Relaxed structures from a DFT study of an adlayer of CH2CHCH2 on Al/Ni-terminated NiAl(110)

They can include metastable forms and reference structures, such as a clean host or a free molecule. Learned potentials proposed many of the starting structures, and made any amorphous part.

A slab (Al32C3H5Ni32), relaxed in rev-vdW-DF2 with the first 32 atoms held:
72
Lattice="9.9787 0 0 -3.3262 9.408 0 0 0 25" pbc="T T F"
Ni 0 0 6
Al 2.495 0 6
Ni 4.989 0 6
Al 7.484 0 6
Al -0.832 2.352 6
Ni 1.663 2.352 6
Al 4.158 2.352 6
Ni 6.652 2.352 6
Ni -1.663 4.704 6
Al 0.832 4.704 6
Ni 3.326 4.704 6
Al 5.821 4.704 6
Al -2.495 7.056 6
Ni 0 7.056 6
Al 2.495 7.056 6
Ni 4.989 7.056 6
Al 0.832 1.176 8.037
Ni 3.326 1.176 8.037
Al 5.821 1.176 8.037
Ni 8.316 1.176 8.037
Ni 0 3.528 8.037
Al 2.495 3.528 8.037
Ni 4.989 3.528 8.037
Al 7.484 3.528 8.037
Al -0.832 5.88 8.037
Ni 1.663 5.88 8.037
Al 4.158 5.88 8.037
Ni 6.653 5.88 8.037
Ni -1.663 8.232 8.037
Al 0.832 8.232 8.037
Ni 3.326 8.232 8.037
Al 5.821 8.232 8.037
Al 2.493 0.005 10.036
Ni 9.967 0.017 10.031
Ni 1.659 2.36 10.033
Al 4.15 2.362 10.047
Al 0.827 4.705 10.048
Ni 3.32 4.712 10.033
Al 5.819 4.701 10.041
Ni 8.315 4.7 10.032
Al -2.49 7.049 10.039
Ni 0 7.054 10.028
Ni 4.968 7.058 10.042
Ni 6.679 2.337 10.059
Al 9.141 2.342 10.095
Al 2.504 7.076 10.102
Ni 1.681 9.395 10.063
Al 4.153 9.399 10.115
Ni 3.298 1.182 11.973
Ni 0.012 3.565 11.988
Ni 4.982 3.553 11.982
Ni 1.626 5.856 11.976
Ni 6.64 5.872 11.97
Ni -1.663 8.245 11.962
Al 5.887 8.196 12.039
Al 0.833 1.192 12.132
Al 5.741 1.232 12.072
Al 7.48 3.554 12.14
Al 4.146 5.875 12.129
Al 0.779 8.229 12.116
Ni 8.303 1.155 12.152
Al 2.493 3.533 12.179
Al -0.852 5.891 12.173
Ni 3.301 8.251 12.223
C 6.967 0.016 14.193
C 8.226 0.741 14.167
C 3.491 8.018 14.285
H 6.065 0.619 14.388
H 9.083 0.158 14.534
H 8.194 1.726 14.644
H 4.367 7.435 14.591
H 2.544 7.625 14.658

A slab (Al32C3H5Ni32), relaxed in rev-vdW-DF2 with the first 32 atoms held:
72
Lattice="9.9787 0 0 -3.3262 9.408 0 0 0 25" pbc="T T F"
Ni 0 0 6
Al 2.495 0 6
Ni 4.989 0 6
Al 7.484 0 6
Al -0.832 2.352 6
Ni 1.663 2.352 6
Al 4.158 2.352 6
Ni 6.652 2.352 6
Ni -1.663 4.704 6
Al 0.832 4.704 6
Ni 3.326 4.704 6
Al 5.821 4.704 6
Al -2.495 7.056 6
Ni 0 7.056 6
Al 2.495 7.056 6
Ni 4.989 7.056 6
Al 0.832 1.176 8.037
Ni 3.326 1.176 8.037
Al 5.821 1.176 8.037
Ni 8.316 1.176 8.037
Ni 0 3.528 8.037
Al 2.495 3.528 8.037
Ni 4.989 3.528 8.037
Al 7.484 3.528 8.037
Al -0.832 5.88 8.037
Ni 1.663 5.88 8.037
Al 4.158 5.88 8.037
Ni 6.653 5.88 8.037
Ni -1.663 8.232 8.037
Al 0.832 8.232 8.037
Ni 3.326 8.232 8.037
Al 5.821 8.232 8.037
Ni 0.009 0.001 10.021
Al 2.499 0.001 10.043
Ni 4.998 0.014 10.014
Al 7.497 0.019 10.024
Ni 1.643 2.34 10.008
Al 9.136 2.343 10.039
Al 4.144 2.359 10.037
Ni 6.647 2.353 10.022
Ni 8.314 4.687 10.01
Al 7.48 7.06 10.031
Al 0.843 4.717 10.095
Al 5.816 4.706 10.058
Ni 3.33 4.757 10.15
Ni 0.006 7.047 10.053
Al 2.479 7.043 10.135
Ni 4.97 7.054 10.074
Ni 4.973 3.499 11.949
Ni 3.385 8.352 11.933
Ni 3.322 1.17 11.975
Ni 8.313 1.186 11.979
Ni -0.055 3.471 11.957
Ni 6.676 5.901 11.953
Ni -1.659 8.235 11.955
Al 2.463 3.478 12.078
Al -0.887 5.861 12.091
Al 0.837 8.264 12.098
Al 5.852 8.259 12.146
Al 0.83 1.167 12.172
Al 5.814 1.197 12.177
Al 7.457 3.532 12.166
Ni 1.553 5.883 12.214
Al 4.224 5.898 12.297
C 1.183 6.411 14.234
C 2.284 5.531 14.266
C 3.684 5.948 14.31
H 2.067 4.479 14.486
H 1.362 7.456 14.512
H 0.21 6.031 14.558
H 3.829 6.981 14.657
H 4.346 5.248 14.835

A slab (Al32C3H5Ni32), relaxed in rev-vdW-DF2 with the first 32 atoms held:
72
Lattice="9.9787 0 0 -3.3262 9.408 0 0 0 25" pbc="T T F"
Ni 0 0 6
Al 2.495 0 6
Ni 4.989 0 6
Al 7.484 0 6
Al -0.832 2.352 6
Ni 1.663 2.352 6
Al 4.158 2.352 6
Ni 6.652 2.352 6
Ni -1.663 4.704 6
Al 0.832 4.704 6
Ni 3.326 4.704 6
Al 5.821 4.704 6
Al -2.495 7.056 6
Ni 0 7.056 6
Al 2.495 7.056 6
Ni 4.989 7.056 6
Al 0.832 1.176 8.037
Ni 3.326 1.176 8.037
Al 5.821 1.176 8.037
Ni 8.316 1.176 8.037
Ni 0 3.528 8.037
Al 2.495 3.528 8.037
Ni 4.989 3.528 8.037
Al 7.484 3.528 8.037
Al -0.832 5.88 8.037
Ni 1.663 5.88 8.037
Al 4.158 5.88 8.037
Ni 6.653 5.88 8.037
Ni -1.663 8.232 8.037
Al 0.832 8.232 8.037
Ni 3.326 8.232 8.037
Al 5.821 8.232 8.037
Ni 0.009 0.014 10.013
Al 2.508 0.018 10.025
Ni 4.999 0 10.022
Al 7.488 0 10.043
Al 4.147 2.342 10.038
Ni 6.632 2.339 10.008
Ni 1.659 2.352 10.022
Al 9.134 2.359 10.036
Ni 3.326 4.686 10.01
Al 2.492 7.059 10.031
Al 0.827 4.706 10.058
Al 5.834 4.716 10.094
Ni 4.996 7.046 10.053
Al 7.469 7.042 10.135
Ni -0.018 7.054 10.073
Ni -1.658 4.756 10.151
Ni -0.015 3.498 11.948
Ni -1.605 8.35 11.934
Ni 3.324 1.185 11.98
Ni 8.312 1.169 11.975
Ni 4.934 3.469 11.956
Ni 1.689 5.901 11.953
Ni 3.331 8.234 11.955
Al 7.454 3.477 12.076
Al 4.105 5.861 12.092
Al 0.863 8.258 12.147
Al 5.826 8.263 12.098
Al 0.825 1.196 12.177
Al 5.82 1.167 12.172
Al 2.469 3.531 12.166
Ni 6.545 5.88 12.215
Al -0.762 5.898 12.298
C 6.175 6.387 14.237
C 7.28 5.512 14.261
C -1.3 5.934 14.311
H 7.069 4.457 14.472
H 6.348 7.431 14.52
H 5.204 5.999 14.56
H -1.16 6.965 14.666
H -0.638 5.233 14.833

A slab (Al32C3H5Ni32), relaxed in rev-vdW-DF2 with the first 32 atoms held:
72
Lattice="9.9787 0 0 -3.3262 9.408 0 0 0 25" pbc="T T F"
Ni 0 0 6
Al 2.495 0 6
Ni 4.989 0 6
Al 7.484 0 6
Al -0.832 2.352 6
Ni 1.663 2.352 6
Al 4.158 2.352 6
Ni 6.652 2.352 6
Ni -1.663 4.704 6
Al 0.832 4.704 6
Ni 3.326 4.704 6
Al 5.821 4.704 6
Al -2.495 7.056 6
Ni 0 7.056 6
Al 2.495 7.056 6
Ni 4.989 7.056 6
Al 0.832 1.176 8.037
Ni 3.326 1.176 8.037
Al 5.821 1.176 8.037
Ni 8.316 1.176 8.037
Ni 0 3.528 8.037
Al 2.495 3.528 8.037
Ni 4.989 3.528 8.037
Al 7.484 3.528 8.037
Al -0.832 5.88 8.037
Ni 1.663 5.88 8.037
Al 4.158 5.88 8.037
Ni 6.653 5.88 8.037
Ni -1.663 8.232 8.037
Al 0.832 8.232 8.037
Ni 3.326 8.232 8.037
Al 5.821 8.232 8.037
Ni -0.001 0.024 10.008
Al 2.492 0.001 10.043
Ni 4.998 0.005 10.05
Ni 1.667 2.348 10.026
Al -0.829 2.365 10.041
Al 4.151 2.357 10.033
Ni 6.663 2.357 10.015
Al 0.818 4.688 10.03
Ni 8.31 4.707 10.022
Ni -0.011 7.045 10.01
Al 7.473 7.065 10.035
Ni 3.322 4.73 10.079
Al 5.818 4.708 10.059
Ni 4.944 7.035 10.143
Al 2.503 7.083 10.131
Al 4.145 9.393 10.091
Ni 1.572 5.813 11.937
Ni 3.326 1.181 11.967
Ni 8.345 1.237 11.958
Ni -0.017 3.529 11.982
Ni 4.973 3.498 11.954
Ni 6.669 5.912 11.955
Ni -1.67 8.241 11.971
Al 5.814 1.23 12.109
Al 0.78 8.227 12.077
Al 5.862 8.28 12.071
Al 0.838 1.186 12.168
Al 2.475 3.508 12.151
Al 7.467 3.551 12.161
Al -0.86 5.884 12.168
Ni 3.303 8.345 12.217
Al 4.17 5.821 12.301
C 3.151 7.302 14.339
C 3.43 8.675 14.327
C 4.116 6.221 14.361
H 2.098 7.003 14.405
H 4.433 9.019 14.59
H 2.629 9.361 14.617
H 5.128 6.497 14.685
H 3.761 5.303 14.845

A slab (Al32C6H10Ni32), relaxed in rev-vdW-DF2 with the first 32 atoms held:
80
Lattice="9.9787 0 0 -3.3262 9.408 0 0 0 25" pbc="T T F"
Ni 0 0 6
Al 2.495 0 6
Ni 4.989 0 6
Al 7.484 0 6
Al -0.832 2.352 6
Ni 1.663 2.352 6
Al 4.158 2.352 6
Ni 6.652 2.352 6
Ni -1.663 4.704 6
Al 0.832 4.704 6
Ni 3.326 4.704 6
Al 5.821 4.704 6
Al -2.495 7.056 6
Ni 0 7.056 6
Al 2.495 7.056 6
Ni 4.989 7.056 6
Al 0.832 1.176 8.037
Ni 3.326 1.176 8.037
Al 5.821 1.176 8.037
Ni 8.316 1.176 8.037
Ni 0 3.528 8.037
Al 2.495 3.528 8.037
Ni 4.989 3.528 8.037
Al 7.484 3.528 8.037
Al -0.832 5.88 8.037
Ni 1.663 5.88 8.037
Al 4.158 5.88 8.037
Ni 6.653 5.88 8.037
Ni -1.663 8.232 8.037
Al 0.832 8.232 8.037
Ni 3.326 8.232 8.037
Al 5.821 8.232 8.037
Ni 9.971 0.007 10.029
Ni 6.644 2.366 10.027
Al 9.14 2.357 10.026
Ni 8.308 4.712 10.029
Ni 4.98 7.07 10.027
Al 7.477 7.061 10.026
Al 2.494 0.037 10.089
Al 4.149 2.343 10.11
Ni 1.667 2.354 10.065
Al 0.831 4.742 10.089
Ni 3.331 4.689 10.056
Al 5.815 4.687 10.072
Al 2.486 7.047 10.11
Ni 0.004 7.058 10.065
Ni 1.668 9.393 10.056
Al 4.152 9.391 10.071
Al 5.874 1.177 12.019
Ni 8.315 1.225 11.967
Ni -0.059 3.51 11.963
Al 4.211 5.881 12.019
Ni 6.652 5.929 11.967
Ni -1.722 8.214 11.963
Al 0.777 1.175 12.129
Al 2.402 3.581 12.052
Al 7.465 3.559 12.141
Al -0.886 5.879 12.129
Al 0.738 8.284 12.051
Al 5.801 8.263 12.141
Ni 4.951 3.529 12.165
Ni 3.287 8.234 12.165
Ni 3.311 1.218 12.258
Ni 1.648 5.922 12.258
C 3.609 2.407 14.207
C 4.847 3.172 14.181
C 1.945 7.111 14.207
C 3.182 7.878 14.181
C 3.523 0.996 14.309
C 1.861 5.7 14.309
H 2.683 2.967 14.406
H 1.018 7.67 14.406
H 4.43 0.473 14.628
H 5.717 2.619 14.563
H 2.769 5.179 14.628
H 4.052 7.327 14.564
H 2.597 0.56 14.689
H 4.788 4.159 14.653
H 0.936 5.263 14.689
H 3.121 8.866 14.652

A slab (Al32C6H10Ni32), relaxed in rev-vdW-DF2 with the first 32 atoms held:
80
Lattice="9.9787 0 0 -3.3262 9.408 0 0 0 25" pbc="T T F"
Ni 0 0 6
Al 2.495 0 6
Ni 4.989 0 6
Al 7.484 0 6
Al -0.832 2.352 6
Ni 1.663 2.352 6
Al 4.158 2.352 6
Ni 6.652 2.352 6
Ni -1.663 4.704 6
Al 0.832 4.704 6
Ni 3.326 4.704 6
Al 5.821 4.704 6
Al -2.495 7.056 6
Ni 0 7.056 6
Al 2.495 7.056 6
Ni 4.989 7.056 6
Al 0.832 1.176 8.037
Ni 3.326 1.176 8.037
Al 5.821 1.176 8.037
Ni 8.316 1.176 8.037
Ni 0 3.528 8.037
Al 2.495 3.528 8.037
Ni 4.989 3.528 8.037
Al 7.484 3.528 8.037
Al -0.832 5.88 8.037
Ni 1.663 5.88 8.037
Al 4.158 5.88 8.037
Ni 6.653 5.88 8.037
Ni -1.663 8.232 8.037
Al 0.832 8.232 8.037
Ni 3.326 8.232 8.037
Al 5.821 8.232 8.037
Ni 4.995 0.009 10.009
Ni 9.971 0 10.03
Ni 1.634 2.359 10.014
Al 4.144 2.36 10.017
Ni -1.627 4.671 10.038
Al 5.814 4.714 10.044
Al -2.493 7.055 10.015
Al -0.822 9.398 10.022
Al 7.508 0.035 10.061
Ni 6.666 2.337 10.051
Al 9.138 2.333 10.101
Al 0.843 4.706 10.128
Ni 0.006 7.037 10.057
Al 2.474 7.038 10.122
Ni 4.967 7.056 10.076
Ni 3.33 4.759 10.152
Ni 4.959 3.5 11.937
Ni -1.663 8.219 11.946
Ni 3.354 8.313 11.921
Al 0.906 1.128 12.042
Ni 3.326 1.175 11.954
Ni 6.687 5.918 11.953
Al 5.76 1.183 12.117
Ni -0.041 3.449 12.129
Al 2.479 3.489 12.078
Al 7.393 3.581 12.062
Al -0.876 5.88 12.098
Al 5.853 8.244 12.107
Al 0.821 8.268 12.105
Ni 8.284 1.186 12.228
Ni 1.581 5.91 12.236
Al 4.239 5.895 12.302
C -0.137 3.004 14.127
C 8.572 2.28 14.17
C 8.428 0.878 14.288
C 2.331 5.553 14.275
C 3.735 5.962 14.32
C 1.238 6.443 14.253
H 7.677 2.888 14.376
H 0.708 2.413 14.512
H 2.115 4.501 14.494
H 1.429 7.486 14.53
H 9.304 0.294 14.59
H -0.177 3.98 14.625
H 0.259 6.084 14.583
H 7.477 0.484 14.652
H 3.886 6.99 14.678
H 4.392 5.254 14.841

A slab (Al32C6H10Ni32), relaxed in rev-vdW-DF2 with the first 32 atoms held:
80
Lattice="9.9787 0 0 -3.3262 9.408 0 0 0 25" pbc="T T F"
Ni 0 0 6
Al 2.495 0 6
Ni 4.989 0 6
Al 7.484 0 6
Al -0.832 2.352 6
Ni 1.663 2.352 6
Al 4.158 2.352 6
Ni 6.652 2.352 6
Ni -1.663 4.704 6
Al 0.832 4.704 6
Ni 3.326 4.704 6
Al 5.821 4.704 6
Al -2.495 7.056 6
Ni 0 7.056 6
Al 2.495 7.056 6
Ni 4.989 7.056 6
Al 0.832 1.176 8.037
Ni 3.326 1.176 8.037
Al 5.821 1.176 8.037
Ni 8.316 1.176 8.037
Ni 0 3.528 8.037
Al 2.495 3.528 8.037
Ni 4.989 3.528 8.037
Al 7.484 3.528 8.037
Al -0.832 5.88 8.037
Ni 1.663 5.88 8.037
Al 4.158 5.88 8.037
Ni 6.653 5.88 8.037
Ni -1.663 8.232 8.037
Al 0.832 8.232 8.037
Ni 3.326 8.232 8.037
Al 5.821 8.232 8.037
Ni 4.997 0.022 10.002
Ni 6.668 2.326 10.039
Ni 1.665 2.381 10.032
Al 4.163 2.37 10.016
Ni 3.321 4.716 10.03
Al 5.801 4.693 10.014
Ni 4.974 7.047 10.014
Al 2.489 7.072 10.024
Al 7.491 0.008 10.072
Al -0.834 2.357 10.087
Ni -1.645 4.716 10.109
Al 0.813 4.687 10.115
Ni -0.037 7.03 10.147
Al -2.482 7.074 10.117
Al -0.831 9.384 10.068
Ni 6.638 9.399 10.052
Ni 3.37 1.253 11.927
Ni 6.552 5.814 11.924
Ni 1.716 5.953 11.938
Al 0.89 1.163 11.978
Ni 4.965 3.524 11.976
Al 7.403 3.542 12.049
Ni 3.314 8.222 11.98
Al 5.801 1.172 12.14
Ni 8.303 1.179 12.125
Al 2.499 3.564 12.134
Al 5.783 8.2 12.08
Al 0.866 8.289 12.075
Ni -0.004 3.414 12.212
Al -0.824 5.841 12.248
Al 4.14 5.879 12.206
Ni -1.691 8.324 12.211
C 8.457 1.534 14.143
C -0.952 2.878 14.164
C 0.434 3.178 14.234
C -1.046 7.753 14.219
C -2.2 8.557 14.237
C -1.048 6.288 14.265
H 8.332 3.696 14.399
H -0.091 8.254 14.429
H 1.118 2.367 14.511
H 6.835 8.094 14.546
H 1.244 0.188 14.557
H 9.107 0.764 14.571
H 7.459 1.477 14.592
H 0.739 4.146 14.632
H -2.009 5.88 14.613
H -0.208 5.881 14.842

A slab (Al32C6H10Ni32), relaxed in rev-vdW-DF2 with the first 32 atoms held:
80
Lattice="9.9787 0 0 -3.3262 9.408 0 0 0 25" pbc="T T F"
Ni 0 0 6
Al 2.495 0 6
Ni 4.989 0 6
Al 7.484 0 6
Al -0.832 2.352 6
Ni 1.663 2.352 6
Al 4.158 2.352 6
Ni 6.652 2.352 6
Ni -1.663 4.704 6
Al 0.832 4.704 6
Ni 3.326 4.704 6
Al 5.821 4.704 6
Al -2.495 7.056 6
Ni 0 7.056 6
Al 2.495 7.056 6
Ni 4.989 7.056 6
Al 0.832 1.176 8.037
Ni 3.326 1.176 8.037
Al 5.821 1.176 8.037
Ni 8.316 1.176 8.037
Ni 0 3.528 8.037
Al 2.495 3.528 8.037
Ni 4.989 3.528 8.037
Al 7.484 3.528 8.037
Al -0.832 5.88 8.037
Ni 1.663 5.88 8.037
Al 4.158 5.88 8.037
Ni 6.653 5.88 8.037
Ni -1.663 8.232 8.037
Al 0.832 8.232 8.037
Ni 3.326 8.232 8.037
Al 5.821 8.232 8.037
Ni 5.016 0.002 10.04
Ni 6.661 2.338 10.014
Al -0.83 2.357 10.017
Ni 1.677 2.354 10.011
Al 4.164 2.354 10.018
Ni 3.311 4.705 10.019
Al 5.823 4.678 10.004
Ni 4.978 7.056 10.026
Ni 0.012 0.001 10.053
Ni -1.655 4.722 10.087
Al 0.845 4.713 10.1
Al -2.467 7.074 10.12
Al 2.496 7.07 10.092
Al -0.841 9.387 10.082
Al 4.15 9.385 10.079
Ni -0.012 7.003 10.195
Ni 8.341 1.204 11.937
Ni 6.579 5.783 11.916
Ni 3.361 1.25 11.954
Ni -0.031 3.466 11.96
Ni 4.984 3.508 11.955
Al 4.199 5.803 12.038
Al 0.81 8.322 12.037
Al 0.84 1.229 12.101
Al 5.824 1.221 12.118
Al 2.478 3.526 12.133
Ni 1.749 5.918 12.117
Al 5.815 8.218 12.053
Al 7.464 3.483 12.153
Ni -1.703 8.334 12.236
Ni 3.346 8.259 12.227
Al -0.823 5.791 12.291
C 2.305 6.141 14.088
C 2.528 7.586 14.169
C -2.397 8.54 14.218
C -1.297 6.249 14.27
C -1.254 7.715 14.27
C 3.803 8.192 14.261
H 3.173 5.563 14.446
H 1.668 8.213 14.431
H 7.677 5.851 14.479
H 4.636 7.537 14.539
H 6.625 8.077 14.484
H 1.018 0.168 14.558
H 1.405 5.788 14.602
H -0.317 8.196 14.564
H 3.878 9.212 14.641
H -0.556 5.772 14.927

A slab (Al32C9H15Ni32), relaxed in rev-vdW-DF2 with the first 32 atoms held:
88
Lattice="9.9787 0 0 -3.3262 9.408 0 0 0 25" pbc="T T F"
Ni 0 0 6
Al 2.495 0 6
Ni 4.989 0 6
Al 7.484 0 6
Al -0.832 2.352 6
Ni 1.663 2.352 6
Al 4.158 2.352 6
Ni 6.652 2.352 6
Ni -1.663 4.704 6
Al 0.832 4.704 6
Ni 3.326 4.704 6
Al 5.821 4.704 6
Al -2.495 7.056 6
Ni 0 7.056 6
Al 2.495 7.056 6
Ni 4.989 7.056 6
Al 0.832 1.176 8.037
Ni 3.326 1.176 8.037
Al 5.821 1.176 8.037
Ni 8.316 1.176 8.037
Ni 0 3.528 8.037
Al 2.495 3.528 8.037
Ni 4.989 3.528 8.037
Al 7.484 3.528 8.037
Al -0.832 5.88 8.037
Ni 1.663 5.88 8.037
Al 4.158 5.88 8.037
Ni 6.653 5.88 8.037
Ni -1.663 8.232 8.037
Al 0.832 8.232 8.037
Ni 3.326 8.232 8.037
Al 5.821 8.232 8.037
Ni 4.972 0.025 10.003
Al 7.5 0.013 10.047
Ni 6.669 2.346 10.031
Al 5.778 4.677 10.047
Al 2.483 7.076 10.005
Ni 4.974 7.056 10.006
Ni 6.649 9.403 10.049
Al -0.83 2.358 10.089
Ni 1.689 2.354 10.053
Al 4.166 2.377 10.089
Ni -1.664 4.725 10.1
Al 0.794 4.686 10.098
Ni 3.327 4.71 10.058
Ni -0.046 7.033 10.145
Al -2.483 7.083 10.099
Al -0.824 9.396 10.096
Ni 6.572 5.855 11.901
Ni 1.701 5.967 11.924
Al 5.841 1.134 12.008
Al 0.868 1.153 11.984
Al 2.421 3.617 12.05
Al 7.407 3.552 12.02
Ni 3.3 8.238 11.953
Ni 3.376 1.25 12.117
Ni 8.275 1.189 12.142
Al 4.128 5.953 12.13
Al 5.765 8.221 12.079
Al 0.845 8.276 12.075
Ni -0.021 3.389 12.246
Al -0.823 5.832 12.25
Ni -1.733 8.294 12.222
Ni 4.944 3.575 12.255
C 3.757 1.485 14.111
C 8.414 1.484 14.159
C 8.964 2.837 14.183
C 3.968 2.934 14.162
C -1.101 7.718 14.22
C -2.294 8.466 14.233
C 0.37 3.143 14.265
C 5.226 3.567 14.308
C -1.041 6.253 14.272
H 3.084 3.552 14.378
H 8.265 3.652 14.418
H -0.171 8.255 14.445
H 4.617 0.92 14.504
H 6.764 7.952 14.533
H 1.084 0.095 14.572
H 9.076 0.726 14.59
H 2.846 1.158 14.628
H 7.418 1.398 14.608
H 1.039 2.326 14.556
H 6.064 2.95 14.642
H -1.975 5.808 14.647
H 0.661 4.11 14.677
H 5.254 4.596 14.671
H -0.173 5.889 14.837

A slab (Al32C9H15Ni32), relaxed in rev-vdW-DF2 with the first 32 atoms held:
88
Lattice="9.9787 0 0 -3.3262 9.408 0 0 0 25" pbc="T T F"
Ni 0 0 6
Al 2.495 0 6
Ni 4.989 0 6
Al 7.484 0 6
Al -0.832 2.352 6
Ni 1.663 2.352 6
Al 4.158 2.352 6
Ni 6.652 2.352 6
Ni -1.663 4.704 6
Al 0.832 4.704 6
Ni 3.326 4.704 6
Al 5.821 4.704 6
Al -2.495 7.056 6
Ni 0 7.056 6
Al 2.495 7.056 6
Ni 4.989 7.056 6
Al 0.832 1.176 8.037
Ni 3.326 1.176 8.037
Al 5.821 1.176 8.037
Ni 8.316 1.176 8.037
Ni 0 3.528 8.037
Al 2.495 3.528 8.037
Ni 4.989 3.528 8.037
Al 7.484 3.528 8.037
Al -0.832 5.88 8.037
Ni 1.663 5.88 8.037
Al 4.158 5.88 8.037
Ni 6.653 5.88 8.037
Ni -1.663 8.232 8.037
Al 0.832 8.232 8.037
Ni 3.326 8.232 8.037
Al 5.821 8.232 8.037
Ni 9.95 0.007 10.034
Ni 6.676 2.325 10.004
Ni -1.642 4.676 10.042
Al 5.837 4.696 9.997
Ni 0.02 7.064 10.033
Al 2.553 7.074 10.047
Ni 5.014 7.067 10.045
Ni 1.644 9.4 10.042
Al -0.823 2.346 10.105
Al 4.147 2.326 10.069
Ni 1.691 2.375 10.14
Al 0.837 4.665 10.101
Ni 3.327 4.67 10.081
Al -2.446 7.07 10.067
Al -0.845 9.394 10.101
Al 4.151 9.386 10.102
Ni 5.077 3.538 11.927
Ni 6.691 5.815 11.924
Ni 1.764 5.916 11.91
Al 0.811 1.162 12.017
Al 5.806 1.21 12.013
Al -0.793 5.841 12.034
Al 0.927 8.163 12.039
Al 5.931 8.151 12.045
Ni 3.359 1.081 12.144
Al 7.474 3.487 12.084
Al 4.258 5.832 12.084
Ni 8.303 1.085 12.151
Ni -0.061 3.512 12.228
Al 2.627 3.494 12.256
Ni -1.589 8.18 12.289
Ni 3.403 8.176 12.264
C 7.959 0.87 14.15
C 3.151 0.754 14.156
C 0.685 3.399 14.231
C 2.034 3.979 14.194
C -0.502 4.165 14.18
C -0.561 8.751 14.199
C 4.391 8.837 14.183
C 3.12 8.226 14.312
C -1.891 8.284 14.332
H 2.025 5.069 14.353
H -0.419 5.232 14.43
H 0.238 8.022 14.406
H 5.262 8.196 14.39
H 7.113 1.457 14.539
H 8.548 3.717 14.545
H 4.116 0.967 14.631
H 2.384 1.408 14.585
H 0.594 2.361 14.569
H 2.294 8.865 14.639
H -2.644 9.013 14.65
H 8.884 1.174 14.657
H 3.076 7.205 14.695
H -2.063 7.273 14.707
H 2.762 3.508 14.872

A slab (Al32C9H15Ni32), relaxed in rev-vdW-DF2 with the first 32 atoms held:
88
Lattice="9.9787 0 0 -3.3262 9.408 0 0 0 25" pbc="T T F"
Ni 0 0 6
Al 2.495 0 6
Ni 4.989 0 6
Al 7.484 0 6
Al -0.832 2.352 6
Ni 1.663 2.352 6
Al 4.158 2.352 6
Ni 6.652 2.352 6
Ni -1.663 4.704 6
Al 0.832 4.704 6
Ni 3.326 4.704 6
Al 5.821 4.704 6
Al -2.495 7.056 6
Ni 0 7.056 6
Al 2.495 7.056 6
Ni 4.989 7.056 6
Al 0.832 1.176 8.037
Ni 3.326 1.176 8.037
Al 5.821 1.176 8.037
Ni 8.316 1.176 8.037
Ni 0 3.528 8.037
Al 2.495 3.528 8.037
Ni 4.989 3.528 8.037
Al 7.484 3.528 8.037
Al -0.832 5.88 8.037
Ni 1.663 5.88 8.037
Al 4.158 5.88 8.037
Ni 6.653 5.88 8.037
Ni -1.663 8.232 8.037
Al 0.832 8.232 8.037
Ni 3.326 8.232 8.037
Al 5.821 8.232 8.037
Ni 4.987 0.009 9.995
Ni 6.65 2.35 10.049
Ni 8.3 4.719 10.026
Al 2.5 7.059 9.988
Ni 5.013 7.089 10.039
Al 7.485 0.029 10.057
Al -0.827 2.354 10.088
Ni 1.674 2.371 10.079
Al 4.178 2.386 10.095
Ni 3.282 4.645 10.107
Al 0.797 4.67 10.091
Al 5.781 4.708 10.07
Al -2.484 7.084 10.096
Ni -0.007 7.075 10.053
Al -0.848 9.38 10.051
Ni 6.619 9.393 10.101
Ni 3.335 1.146 11.908
Ni 1.687 5.952 11.89
Ni 3.292 8.218 11.925
Al 0.886 1.14 12.016
Al 7.428 3.572 11.983
Al -0.786 5.862 12.041
Al 4.11 5.902 12.018
Ni 6.616 5.892 11.996
Al 5.812 1.142 12.09
Ni 8.32 1.172 12.126
Al 0.901 8.256 12.121
Ni -0.139 3.491 12.241
Ni 5.049 3.529 12.231
Ni -1.517 8.22 12.235
Al 5.736 8.226 12.151
Al 2.425 3.535 12.252
C 6.418 7.342 13.948
H 6.636 6.243 14.005
C 8.541 1.419 14.143
C -0.347 2.393 14.172
C 4.29 3.999 14.228
C -1.051 7.558 14.184
C -2.34 8.134 14.182
C 5.404 3.139 14.266
C 2.894 3.551 14.281
C -0.519 3.801 14.256
H 0.655 2.009 14.411
H 4.471 5.063 14.428
H -0.977 6.481 14.388
H 8.463 4.162 14.537
H 8.793 0.46 14.609
H 7.605 1.796 14.571
H 5.241 2.104 14.584
H 6.36 3.561 14.587
H 5.577 7.551 14.629
H -0.221 8.129 14.608
H -2.46 9.134 14.61
H 2.795 2.53 14.678
H 0.292 4.398 14.672
H 2.247 4.256 14.819
